Relaxed surfaces of Y2PbTe4 (C2/m)

Miller indices refer to the conventional cell with roughly a = 16.7 Å, b = 4.4 Å, c = 7.6 Å, beta = 116.3°. A slab's termination, or an adsorbate's site, needn't be the most stable one. Unless it was free, the lattice is the bulk crystal's, which may come from another functional.

A (100) slab (4 Pb, 16 Te and 8 Y atoms), relaxed in r2SCAN+rVV10:
28
Lattice="7.607 0 0 0 8.7988 0 0 0 30.3459" pbc="T T F"
Pb 0.04 0 8.032
Te 2.651 4.399 9.535
Te 2.604 0 9.576
Te 6.515 2.167 9.752
Te 6.515 6.632 9.752
Y 3.826 2.258 11.261
Y 3.826 6.541 11.261
Y 0.313 4.399 11.427
Y 0.195 0 11.681
Te 5.258 4.399 13.032
Te 5.109 0 13.111
Te 1.457 2.24 13.254
Te 1.457 6.558 13.254
Pb 4.05 2.227 15.173
Pb 4.05 6.572 15.173
Te 6.644 2.24 17.092
Te 6.644 6.558 17.092
Te 2.992 0 17.235
Te 2.843 4.399 17.313
Y 0.299 0 18.665
Y 0.181 4.399 18.919
Y 4.275 2.258 19.084
Y 4.275 6.541 19.084
Te 1.586 2.167 20.594
Te 1.586 6.632 20.594
Te 5.497 0 20.77
Te 5.45 4.399 20.811
Pb 0.454 0 22.314

A (100) slab (2 Pb, 8 Te and 4 Y atoms), relaxed in r2SCAN+rVV10 with the first 6 atoms held:
14
Lattice="4.3994 0 0 0 7.607 0 0 0 28.4428" pbc="T T F"
Te 2.2 1.447 11.367
Pb 2.2 4.05 13.27
Te 2.2 6.654 15.173
Te 0 2.94 15.381
Y 0 0.249 16.867
Y 2.2 4.296 17.195
Te 0 2.673 7.764
Te 2.2 6.522 7.97
Y 2.2 3.876 9.397
Y 0 0.248 9.555
Te 0 5.241 11.381
Te 2.2 1.635 18.82
Te 0 5.455 18.987
Pb 0 0.409 20.497

A (40-1) slab (8 Pb, 32 Te and 16 Y atoms), relaxed in r2SCAN+rVV10:
56
Lattice="8.7988 0 0 2.1997 13.874 0 0 0 31.7989" pbc="T T F"
Pb 8.799 0.328 7.915
Te 4.403 3.363 7.857
Te 8.796 3.342 7.965
Y 2.278 5.191 8.931
Y 6.521 5.198 8.938
Te 8.803 7.257 9.242
Te 4.395 7.39 9.319
Te 2.148 0.225 10.002
Te 6.651 0.221 10.002
Y 4.403 2.248 10.684
Y 8.796 2.329 10.988
Te 2.265 4.202 11.739
Te 6.534 4.208 11.742
Pb 2.191 7.514 11.688
Pb 6.607 7.547 11.681
Te 2.197 10.695 11.95
Te 6.601 10.719 11.964
Y 4.38 12.619 12.728
Y 8.818 12.622 12.733
Te 4.398 0.859 13.433
Te 8.799 0.87 13.637
Te 4.403 7.684 14.117
Te 8.795 7.69 14.137
Y 2.202 9.777 14.945
Y 6.597 9.783 14.952
Te 4.397 11.74 15.689
Te 8.801 11.737 15.691
Pb 2.256 1.092 15.899
Pb 6.543 1.089 15.9
Te 2.198 4.319 16.108
Te 6.601 4.316 16.11
Y 4.402 6.273 16.847
Y 8.797 6.278 16.854
Te 2.204 8.366 17.662
Te 6.595 8.372 17.681
Te 8.798 1.311 18.162
Te 4.4 1.323 18.366
Y 2.181 3.434 19.066
Y 6.619 3.437 19.071
Te 4.397 5.337 19.835
Te 8.802 5.361 19.849
Pb 4.391 8.509 20.118
Pb 8.808 8.542 20.111
Te 4.465 11.848 20.057
Te 8.733 11.853 20.06
Y 2.203 13.727 20.811
Y 6.596 13.808 21.115
Te 2.147 1.961 21.797
Te 6.651 1.957 21.797
Te 6.603 8.666 22.479
Te 2.196 8.799 22.557
Y 4.477 10.858 22.861
Y 8.721 10.865 22.868
Te 2.202 12.714 23.834
Pb 8.798 1.853 23.884
Te 6.596 12.693 23.942

A (20-1) slab (2 Pb, 8 Te and 4 Y atoms), relaxed in r2SCAN+rVV10:
14
Lattice="4.3994 0 0 2.1997 8.544 0 0 0 25.9552" pbc="T T F"
Te 4.4 7.17 7.505
Y 2.197 5.109 8.223
Te 4.398 3.019 8.254
Pb 0.001 0.005 9.44
Te 2.199 5.675 11.135
Y 4.399 3.55 11.353
Te 2.2 1.33 11.553
Te 4.399 3.608 14.402
Y 2.2 1.387 14.602
Te 2.201 7.807 14.82
Pb 2.198 4.932 16.515
Te 2.201 1.919 17.701
Y 2.202 8.372 17.733
Te 4.399 6.312 18.451
